Relaxed structures from a DFT study of these cases:
- an O vacancy with added F near the interface of amorphous HfO2 on amorphous Al2O3
- an O vacancy near the interface of amorphous HfO2 on amorphous Al2O3

They can include metastable forms and reference structures, such as a clean host or a free molecule. Learned potentials proposed many of the starting structures, and made any amorphous part.

A periodic cell (Al52FHf40O158, charge +1), relaxed in r2SCAN:
251
Lattice="11 0 0 0 11 0 0 0 23.3476" pbc="T T T"
Al 3.253 7.21 0.042
O 0.729 4.551 0.178
Hf 0.003 6.576 0.318
Hf 4.667 2.31 0.446
Hf 1.162 9.554 0.353
O 2.387 0.211 0.526
O 9.639 3.105 0.547
O 3.709 5.503 0.535
O 7.062 7.296 0.611
Hf 8.147 1.856 0.827
Hf 4.482 10.03 1.004
Hf 8.018 8.975 1.133
O 1.707 7.653 1.174
O 9.972 8.22 1.198
O 4.384 7.874 1.331
O 8.575 10.995 1.466
O 7.445 5.008 1.599
O 0.975 1.975 1.688
Hf 5.329 5.842 1.848
O 6.273 9.873 1.84
O 5.029 3.772 1.946
O 4.388 1.143 1.994
O 10.14 5.631 2.025
Hf 0.047 3.785 2.184
O 0.798 9.945 2.33
O 7.026 1.782 2.597
O 3.358 9.951 2.658
Hf 2.326 0.762 2.764
O 1.616 4.453 3.061
Hf 2.857 8.005 3.095
Hf 10.607 8.443 3.17
O 8.402 9.081 3.202
O 3.866 6.286 3.305
Hf 8.406 5.279 3.352
Hf 7.342 10.933 3.43
O 9.519 3.489 3.548
O 6.562 6.478 3.494
Hf 5.294 2.649 3.658
O 1.106 7.266 3.708
O 3.492 1.836 4.133
O 9.395 6.99 4.161
O 7.061 3.957 4.346
O 1.259 0.888 4.449
O 8.973 0.581 4.472
O 4.51 4.237 4.607
Hf 2.621 5.138 4.618
Hf 7.442 7.931 4.742
O 6.342 9.748 4.765
O 3.209 8.51 4.973
O 10.74 9.2 5.009
O 6.466 1.514 5.098
Hf 8.387 2.519 5.06
Hf 10.767 0.143 5.492
O 1.915 3.495 5.561
Hf 5.713 5.544 5.659
O 7.749 6.023 5.719
O 5.762 7.574 5.899
O 1.328 6.037 6.027
Hf 10.546 7.165 6.04
Hf 4.631 9.266 6.045
O 4.188 0.249 6.071
Hf 2.65 1.624 6.107
O 10.054 5.06 6.082
O 10.294 2.106 6.183
O 8.579 8.581 6.222
O 3.809 5.864 6.456
O 1.434 0.019 6.814
O 8.087 3.167 6.916
O 4.373 2.806 6.989
Hf 0.634 4.109 6.992
Hf 5.659 1.217 7.186
O 0.924 8.201 7.286
O 7.736 0.809 7.443
O 9.912 10.629 7.412
O 6.286 5.01 7.532
Hf 8.436 5.104 7.467
Hf 2.547 6.943 7.646
Hf 7.929 9.821 7.557
O 5.884 10.104 7.701
O 1.626 2.424 7.827
O 9.627 6.889 7.816
O 3.695 8.685 7.853
Hf 9.418 1.783 8.075
Hf 0.674 9.931 8.335
O 10.082 3.792 8.396
O 1.499 5.316 8.386
O 3.872 0.77 8.648
Hf 4.909 4.001 8.638
O 6.014 2.309 8.931
O 0.029 0.819 9.35
O 4.127 5.88 9.289
O 8.423 9.193 9.324
Hf 4.299 9.916 9.424
O 8.404 5.464 9.519
Hf 2.24 1.658 9.607
O 3.198 3.506 9.678
O 2.14 10.319 9.746
Hf 9.48 7.293 9.821
O 2.216 7.296 9.897
O 0.008 8.682 9.887
O 8.848 2.171 9.96
O 5.814 8.433 9.99
Hf 2.184 5.221 10.274
O 5.88 10.916 10.432
O 0.81 3.752 10.55
Hf 9.614 4.019 10.482
O 5.643 3.957 10.76
Hf 4.573 7.104 10.842
Hf 5.663 1.864 10.908
O 10.6 6.018 10.968
Hf 7.297 9.569 11.006
O 3.654 8.92 11.231
Hf 10.263 0.79 11.265
O 3.77 1.495 11.253
Hf 1.541 8.838 11.297
O 8.435 7.813 11.444
O 1.333 1.431 11.587
O 8.316 0.241 11.706
O 8.289 4.405 12.012
Al 6.559 4.711 12.01
O 3.219 5.945 11.991
O 6.177 6.45 11.966
O 10.169 2.658 12.062
O 0.037 10.077 12.103
Al 0.877 3.143 12.223
Al 2.805 1.219 12.739
O 6.514 2.095 12.728
Al 10.78 6.236 12.734
O 1.137 7.42 12.823
Al 7.538 7.25 12.907
O 6.888 8.992 12.905
O 0.639 4.728 13.112
Al 8.21 1.356 13.231
O 2.153 10.511 13.271
O 2.229 2.869 13.397
O 9.116 6.289 13.532
O 9.925 0.757 13.646
Al 2.743 6.616 13.606
O 4.3 0.645 13.695
O 6.641 4.64 13.809
Al 8.417 4.522 13.93
Al 0.378 10.662 13.874
O 3.518 8.207 14.018
Al 3.587 10.013 14.232
O 7.184 0.353 14.305
Al 5.731 1.484 14.31
O 8.681 2.8 14.284
O 4.389 5.91 14.436
Al 6.967 9.629 14.527
Al 1.544 4.045 14.691
O 6.805 7.281 14.697
Al 10.255 2.083 14.939
O 0.896 1.138 15.016
Al 5.413 4.668 15.03
Al 4.937 7.545 14.974
O 1.973 5.806 15.063
O 5.292 9.442 15.141
O 10.816 9.621 15.194
O 5.21 2.922 15.293
O 10.863 3.774 15.382
O 8.243 9.149 15.647
O 8.419 5.197 15.789
Al 8.217 7.271 15.876
O 3.208 10.742 15.88
O 2.436 3.165 16.038
O 5.989 0.695 16.149
Al 2.257 1.297 16.105
O 9.988 7.059 16.192
O 9.598 1.192 16.319
Al 10.239 5.164 16.415
Al 9.325 10.402 16.36
Al 0.046 8.446 16.468
Al 4.791 10.405 16.624
O 4.434 7.402 16.659
Al 2.221 6.243 16.787
O 5.803 4.79 16.905
Al 5.511 2.813 17.085
O 1.613 7.918 17.15
Al 7.666 4.69 17.346
O 0.7 5.509 17.345
O 5.126 1.09 17.36
O 7.282 2.891 17.364
O 7.365 7.157 17.484
Al 8.494 1.652 17.58
O 10.375 9.688 17.634
O 8.062 10.955 17.705
O 2.502 1.511 17.825
Al 2.527 3.4 17.816
Al 5.66 7.74 17.823
O 3.17 5.265 17.914
O 9.566 4.421 17.951
O 5.562 9.521 17.968
F 2.504 10.048 18.349
O 4.338 3.256 18.465
Al 4.86 5.099 18.504
Al 1.885 8.48 18.792
Al 6.97 10.235 18.82
O 1.149 3.587 18.948
Al 0.126 5.099 19.023
O 7.576 5.118 19.088
O 9.118 2.081 19.152
O 5.365 6.694 19.192
Al 7.953 6.925 19.312
Al 10.624 10.407 19.254
Al 2.567 0.577 19.363
O 0.755 0.696 19.611
Al 8.81 3.861 19.605
O 9.679 6.816 19.55
O 7.603 8.789 19.556
O 0.534 8.992 19.776
O 1.109 6.381 19.894
O 3.056 7.967 19.934
O 6.687 0.471 20.097
Al 0.898 2.4 20.243
O 5.298 4.523 20.292
O 2.662 2.053 20.369
Al 3.921 3.266 20.403
O 3.766 10.676 20.435
O 9.357 10.777 20.395
Al 8.244 1.326 20.558
O 10.289 4.228 20.553
Al 10.888 7.546 20.55
Al 2.654 6.359 20.803
O 7.818 3.091 20.881
O 2.921 4.587 21.124
Al 5.684 6.128 21.052
O 7.259 6.953 21.079
Al 3.95 8.926 21.148
Al 5.248 0.358 21.232
Al 7.211 8.689 21.289
O 5.045 2.282 21.379
O 5.633 9.408 21.487
Al 6.355 3.52 21.663
O 4.28 7.016 21.728
O 0.428 2.454 21.962
O 10.973 8.094 22.228
Al 9.492 10.644 22.155
O 8.458 1.049 22.317
Al 10.341 3.91 22.402
O 1.885 6.401 22.425
O 6.323 5.112 22.467
O 8.339 9.334 22.471
O 9.409 5.559 22.728
O 3.079 9.017 22.763
Al 2.469 4.612 22.918
O 0.044 10.968 22.863
O 5.098 0.408 22.999
O 2.81 2.85 23.232
Al 1.335 1.607 23.299
O 6.591 2.721 23.291
Al 7.74 5.765 23.343

A periodic cell (Al52FHf40O158, charge -1), relaxed in r2SCAN:
251
Lattice="11 0 0 0 11 0 0 0 23.3476" pbc="T T T"
Al 3.349 7.175 0.026
O 0.796 4.549 0.149
Hf 0.099 6.591 0.19
Hf 1.241 9.525 0.359
Hf 4.761 2.322 0.455
O 9.71 3.105 0.512
O 3.785 5.469 0.544
O 2.469 0.19 0.56
O 7.217 7.333 0.559
Hf 8.249 1.819 0.769
Hf 4.583 9.991 0.966
O 10.165 8.294 1.119
Hf 8.172 8.993 1.059
O 1.794 7.61 1.163
O 4.481 7.832 1.331
O 8.681 10.997 1.502
O 7.52 5.048 1.581
O 1.031 1.959 1.695
O 6.391 9.843 1.773
Hf 5.391 5.824 1.857
O 4.455 1.193 2.033
O 5.123 3.779 1.964
O 10.253 5.715 2.018
Hf 0.115 3.812 2.138
O 0.97 9.831 2.386
O 7.121 1.767 2.612
O 3.52 9.955 2.65
Hf 2.397 0.734 2.773
O 1.69 4.408 3.049
Hf 2.946 8.02 3.061
Hf 10.727 8.26 3.138
O 8.493 9.013 3.15
Hf 8.46 5.277 3.331
O 3.95 6.298 3.338
Hf 7.435 10.896 3.353
O 9.586 3.51 3.521
O 6.622 6.478 3.494
Hf 5.317 2.635 3.674
O 1.262 7.135 3.705
O 3.507 1.834 4.161
O 9.453 6.954 4.2
O 7.122 3.978 4.323
O 8.992 0.553 4.497
O 1.285 0.854 4.452
O 4.526 4.236 4.613
Hf 2.608 5.196 4.611
Hf 7.482 7.947 4.725
O 6.386 9.764 4.713
O 3.23 8.569 4.942
Hf 8.421 2.514 5.038
O 10.816 9.131 4.951
O 6.468 1.579 5.161
Hf 10.797 0.081 5.484
O 1.92 3.535 5.582
Hf 5.716 5.575 5.631
O 7.749 6.064 5.756
O 5.775 7.608 5.865
Hf 4.647 9.295 6.033
O 4.178 0.272 6.104
Hf 2.632 1.643 6.126
O 10.051 5.091 6.133
O 1.319 6.064 6.062
Hf 10.515 7.19 6.114
O 10.301 2.082 6.173
O 8.607 8.618 6.212
O 3.811 5.903 6.45
O 1.418 0.016 6.847
O 8.108 3.173 6.893
O 4.33 2.813 7.005
Hf 0.633 4.134 7.017
Hf 5.663 1.249 7.193
O 0.908 8.211 7.335
O 9.907 10.619 7.407
O 7.74 0.825 7.513
O 6.263 4.999 7.502
Hf 8.412 5.106 7.482
Hf 7.924 9.837 7.577
Hf 2.548 6.957 7.675
O 5.886 10.131 7.685
O 1.579 2.432 7.849
O 3.684 8.711 7.834
O 9.57 6.93 7.87
Hf 9.443 1.794 8.08
O 10.059 3.812 8.418
O 1.483 5.337 8.413
Hf 0.633 9.936 8.391
Hf 4.873 4.03 8.625
O 3.835 0.809 8.707
O 5.99 2.351 8.931
O 4.097 5.899 9.283
O 10.978 0.816 9.384
O 8.361 9.244 9.371
Hf 4.231 9.938 9.439
O 8.343 5.478 9.527
Hf 2.156 1.665 9.659
O 3.179 3.503 9.687
O 2.094 10.346 9.773
O 2.234 7.309 9.943
Hf 9.4 7.329 9.878
O 10.973 8.662 9.925
O 8.853 2.176 9.979
O 5.742 8.456 10
Hf 2.171 5.215 10.301
O 5.782 10.944 10.444
Hf 9.552 4.05 10.517
O 0.785 3.757 10.556
O 5.575 3.988 10.767
Hf 5.492 1.892 10.883
Hf 4.481 7.147 10.863
O 10.494 6.03 11.005
Hf 7.19 9.599 11.06
Hf 10.122 0.852 11.318
O 3.625 1.493 11.307
O 3.604 8.965 11.258
Hf 1.483 8.892 11.401
O 8.327 7.863 11.491
O 1.211 1.433 11.636
O 8.151 0.289 11.732
O 8.195 4.424 12.012
Al 6.468 4.752 12.033
O 3.178 5.928 12.014
O 6.09 6.493 12.002
O 10.122 2.723 12.109
O 10.906 10.089 12.089
Al 0.831 3.18 12.247
O 6.337 2.061 12.704
Al 2.647 1.196 12.813
Al 10.698 6.252 12.775
O 1.068 7.426 12.834
Al 7.425 7.316 12.972
O 6.767 9.078 12.985
O 0.588 4.764 13.111
O 2.045 10.395 13.206
Al 8.005 1.31 13.309
O 2.199 2.918 13.386
O 9.009 6.317 13.538
O 9.736 0.71 13.6
Al 2.702 6.553 13.65
O 4.134 0.616 13.725
O 6.536 4.601 13.82
Al 8.322 4.527 13.95
Al 0.25 10.638 13.87
O 3.45 8.164 14.029
Al 5.512 1.534 14.235
O 8.544 2.787 14.234
Al 3.458 9.986 14.316
O 6.925 0.459 14.504
O 4.324 5.871 14.491
Al 1.46 3.992 14.736
O 6.691 7.268 14.729
Al 6.752 9.703 14.654
O 0.782 1.165 14.83
Al 10.131 2.074 14.85
Al 4.835 7.535 15.038
Al 5.37 4.64 15.118
O 1.915 5.75 15.088
O 10.756 9.597 15.218
O 10.729 3.771 15.311
O 5.104 9.476 15.292
O 5.145 2.858 15.373
O 8.15 9.142 15.571
O 8.366 5.17 15.771
O 2.913 10.696 15.846
Al 8.167 7.268 15.859
O 2.179 3.057 16.096
O 9.953 7.006 16.134
O 9.444 1.151 16.184
Al 1.863 1.115 16.316
Al 10.203 5.144 16.415
Al 9.253 10.336 16.356
Al 10.992 8.392 16.509
O 4.308 7.353 16.718
Al 2.218 6.207 16.814
O 5.838 4.932 16.863
Al 4.314 10.308 16.993
O 5.304 0.725 17.129
Al 5.446 2.401 17.125
O 1.607 7.893 17.129
O 7.188 2.848 17.325
Al 7.61 4.639 17.316
F 0.552 0.364 17.37
O 0.68 5.469 17.359
Al 8.424 1.623 17.502
O 7.366 7.177 17.485
O 7.974 10.942 17.621
O 10.105 9.443 17.652
Al 2.555 3.333 17.812
Al 5.628 7.642 17.824
O 2.694 1.528 17.867
O 9.554 4.356 17.91
O 3.186 5.146 17.878
O 5.545 9.362 18.04
O 3.03 10.057 18.276
O 4.471 3.196 18.447
Al 4.911 5.005 18.437
Al 2.164 8.637 18.652
Al 6.917 10.195 18.747
O 9.098 2.058 19.049
O 1.193 3.517 18.997
Al 0.164 5.033 19.045
Al 10.822 10.486 18.996
O 7.612 5.119 19.057
O 5.328 6.595 19.192
Al 8.036 6.954 19.262
Al 2.773 0.494 19.356
O 9.758 6.834 19.491
Al 8.827 3.828 19.552
O 7.66 8.812 19.555
O 0.701 9.018 19.552
O 0.987 0.59 19.793
O 1.149 6.266 19.942
O 3.081 7.937 19.969
O 6.75 0.413 20.105
Al 1.107 2.292 20.27
O 5.416 4.453 20.301
O 9.545 10.815 20.256
O 2.85 2.011 20.385
Al 4.059 3.235 20.406
Al 0.035 7.61 20.371
Al 8.33 1.268 20.483
O 10.264 4.233 20.536
O 3.88 10.646 20.594
Al 2.713 6.329 20.774
O 7.892 3.033 20.864
Al 5.752 6.095 21
O 7.321 6.938 21.033
O 3.038 4.561 21.127
Al 4.041 8.891 21.164
Al 5.369 0.326 21.296
Al 7.303 8.679 21.272
O 5.15 2.26 21.446
O 5.73 9.365 21.624
Al 6.454 3.508 21.66
O 4.369 6.992 21.736
O 0.538 2.465 21.953
Al 9.677 10.621 21.994
O 0.115 8.113 22.101
O 8.587 0.995 22.268
Al 10.406 3.897 22.342
O 1.982 6.373 22.422
O 8.503 9.334 22.396
O 6.406 5.108 22.457
O 9.486 5.561 22.719
O 3.164 8.988 22.799
Al 2.551 4.584 22.901
O 0.145 10.971 22.877
O 5.248 0.427 23.07
Al 1.407 1.581 23.303
O 6.702 2.739 23.316
O 2.887 2.83 23.259
Al 7.816 5.78 23.306

A periodic cell (Al52FHf40O158, charge -1), relaxed in r2SCAN:
251
Lattice="11 0 0 0 11 0 0 0 23.3476" pbc="T T T"
O 0.809 4.527 0.124
Hf 0.14 6.57 0.149
Hf 1.257 9.496 0.332
O 2.48 0.169 0.546
Hf 4.745 2.335 0.461
O 9.726 3.083 0.497
O 3.808 5.441 0.5
O 7.189 7.338 0.545
Hf 8.25 1.816 0.762
Hf 4.598 9.954 0.904
O 1.806 7.571 1.119
O 10.171 8.269 1.119
Hf 8.18 8.975 1.073
O 4.482 7.811 1.271
O 7.555 5.064 1.493
O 8.687 10.993 1.49
O 1.046 1.936 1.687
Hf 5.42 5.84 1.804
O 6.396 9.845 1.753
O 4.449 1.236 2.042
O 5.156 3.796 1.957
O 10.296 5.709 2
Hf 0.145 3.798 2.12
O 1.025 9.772 2.377
O 7.131 1.77 2.611
O 3.568 9.95 2.599
Hf 2.419 0.714 2.759
O 1.719 4.383 3.038
Hf 2.972 8.018 3.008
Hf 10.762 8.209 3.122
Hf 8.477 5.276 3.239
O 8.501 9.015 3.151
O 3.982 6.305 3.312
Hf 7.448 10.895 3.34
O 9.602 3.507 3.489
O 6.665 6.48 3.457
Hf 5.318 2.648 3.668
O 1.313 7.097 3.683
O 3.515 1.825 4.168
O 9.459 6.934 4.188
O 7.157 4.009 4.304
O 1.282 0.852 4.427
O 8.993 0.57 4.495
O 4.531 4.243 4.613
Hf 2.609 5.223 4.589
Hf 7.49 7.946 4.717
O 6.401 9.786 4.713
O 3.243 8.618 4.885
O 10.833 9.121 4.922
Hf 8.434 2.54 5.029
O 6.469 1.625 5.177
Hf 10.8 0.077 5.461
O 1.927 3.557 5.581
Hf 5.717 5.588 5.627
O 7.736 6.114 5.808
O 5.757 7.623 5.818
Hf 4.645 9.314 6.008
O 4.179 0.294 6.139
Hf 2.631 1.663 6.114
O 10.044 5.096 6.147
O 1.308 6.079 6.053
Hf 10.497 7.195 6.114
O 10.317 2.095 6.171
O 8.623 8.641 6.196
O 3.807 5.934 6.428
O 1.425 0.03 6.825
O 8.124 3.185 6.896
O 4.326 2.825 7.022
Hf 0.634 4.141 7.013
Hf 5.678 1.277 7.194
O 0.901 8.229 7.323
O 9.918 10.64 7.404
O 7.75 0.84 7.522
O 6.251 4.997 7.496
Hf 8.404 5.119 7.491
Hf 7.932 9.854 7.569
Hf 2.538 6.975 7.659
O 5.894 10.146 7.688
O 3.686 8.727 7.811
O 1.591 2.438 7.863
O 9.566 6.942 7.876
Hf 9.454 1.815 8.08
O 10.072 3.824 8.442
O 1.488 5.346 8.403
Hf 0.643 9.96 8.371
Hf 4.877 4.04 8.637
O 3.875 0.849 8.779
O 6.013 2.377 8.94
O 4.115 5.914 9.291
O 0.002 0.839 9.399
O 8.369 9.264 9.365
Hf 4.258 9.945 9.418
O 8.337 5.487 9.538
Hf 2.172 1.686 9.683
O 3.174 3.523 9.692
O 2.106 10.375 9.751
O 2.231 7.331 9.91
Hf 9.402 7.343 9.878
O 10.973 8.686 9.903
O 8.865 2.181 9.991
O 5.761 8.466 10.005
Hf 2.178 5.238 10.289
Hf 9.543 4.068 10.538
O 5.798 10.954 10.468
O 0.789 3.809 10.622
O 5.557 3.992 10.791
Hf 5.494 1.903 10.888
Hf 4.49 7.164 10.867
O 10.463 6.052 11.035
Hf 7.216 9.625 11.06
O 3.611 8.989 11.222
Hf 10.154 0.881 11.322
O 3.63 1.556 11.376
Hf 1.489 8.918 11.352
O 8.323 7.876 11.484
O 1.221 1.487 11.695
O 8.207 0.288 11.78
O 8.163 4.425 12.047
O 3.148 5.96 12.003
O 6.08 6.493 12.013
O 10.109 2.747 12.122
Al 6.432 4.749 12.07
O 10.917 10.101 12.084
Al 0.815 3.229 12.321
O 6.38 2.05 12.703
Al 10.681 6.302 12.802
O 1.055 7.484 12.778
Al 2.647 1.242 12.874
Al 7.421 7.324 12.957
O 6.768 9.089 12.974
O 0.536 4.803 13.177
O 2.07 10.41 13.193
Al 8.075 1.332 13.338
O 2.159 2.96 13.524
O 9.826 0.739 13.642
O 8.977 6.345 13.554
Al 2.667 6.648 13.624
O 4.139 0.629 13.776
O 6.476 4.565 13.859
O 3.573 8.177 13.907
Al 0.275 10.592 13.862
Al 8.272 4.516 13.963
Al 5.551 1.531 14.226
Al 3.526 9.95 14.23
O 8.621 2.799 14.291
O 6.974 0.474 14.524
O 4.251 5.857 14.485
Al 6.795 9.711 14.635
O 6.696 7.235 14.699
Al 1.523 4.222 14.777
O 0.867 1.099 14.93
Al 10.215 2.058 14.934
O 1.748 6.052 15.035
Al 4.87 7.501 15.003
Al 5.256 4.608 15.143
O 5.167 9.477 15.281
O 10.814 9.566 15.251
O 5.122 2.819 15.368
O 10.898 3.7 15.442
O 8.189 9.105 15.514
O 8.365 5.115 15.761
Al 8.196 7.22 15.799
O 2.918 10.399 15.814
O 9.962 6.942 16.08
O 9.497 1.095 16.236
O 2.601 4.145 16.28
Al 1.775 0.596 16.351
Al 10.201 5.107 16.436
Al 9.263 10.258 16.378
Al 0.018 8.287 16.517
O 4.404 7.333 16.694
O 5.778 4.905 16.893
Al 2.228 6.023 16.861
Al 4.365 10.209 16.953
Al 5.38 2.406 17.12
O 1.632 7.819 17.145
O 5.167 0.733 17.185
O 7.143 2.804 17.331
Al 7.574 4.613 17.308
F 0.529 0.038 17.417
O 0.616 5.495 17.428
O 7.425 7.137 17.439
Al 8.389 1.574 17.491
O 2.502 1.587 17.576
O 7.937 10.888 17.596
O 10.029 9.29 17.67
Al 2.51 3.333 17.834
Al 5.714 7.632 17.788
O 9.506 4.299 17.899
O 5.563 9.344 18.033
O 2.994 10.068 18.221
O 4.343 3.258 18.387
Al 4.906 5.08 18.517
O 3.16 5.525 18.488
Al 2.174 8.593 18.625
Al 6.927 10.147 18.776
O 9.077 1.985 19.039
O 1.127 3.503 18.968
Al 10.771 10.363 19.027
Al 0.069 5.022 19.069
O 7.591 5.069 19.061
O 5.554 6.658 19.223
Al 2.74 0.456 19.3
Al 7.982 6.9 19.275
Al 8.782 3.756 19.532
O 9.703 6.798 19.509
O 7.61 8.743 19.59
O 0.709 8.958 19.556
O 0.953 0.561 19.73
O 3.09 7.902 19.932
O 1.022 6.201 20.013
O 6.74 0.369 20.108
O 2.834 1.998 20.188
Al 1.064 2.264 20.228
O 5.38 4.463 20.267
O 9.518 10.74 20.268
Al 4.035 3.224 20.352
Al 10.992 7.576 20.389
Al 8.311 1.222 20.485
O 10.206 4.149 20.529
Al 2.702 6.179 20.489
O 3.855 10.618 20.552
O 7.824 2.97 20.815
Al 5.782 6.088 21.019
O 3.005 4.476 21.105
Al 4.035 8.837 21.134
O 7.387 6.893 21.163
Al 5.332 0.306 21.278
Al 7.285 8.649 21.319
O 5.108 2.241 21.387
Al 6.42 3.465 21.641
O 5.711 9.366 21.643
O 4.429 7.001 21.71
O 0.558 2.435 21.925
Al 9.678 10.598 22.015
O 0.105 8.125 22.105
O 8.611 0.99 22.26
Al 10.416 3.874 22.332
O 2.017 6.341 22.326
O 6.385 5.056 22.44
O 8.492 9.329 22.416
O 9.513 5.55 22.69
O 3.152 8.969 22.759
Al 2.555 4.581 22.851
O 0.158 10.958 22.872
O 5.21 0.441 23.049
O 2.88 2.809 23.233
Al 7.815 5.828 23.181
Al 1.412 1.557 23.295
O 6.689 2.691 23.282
Al 3.362 7.133 23.278
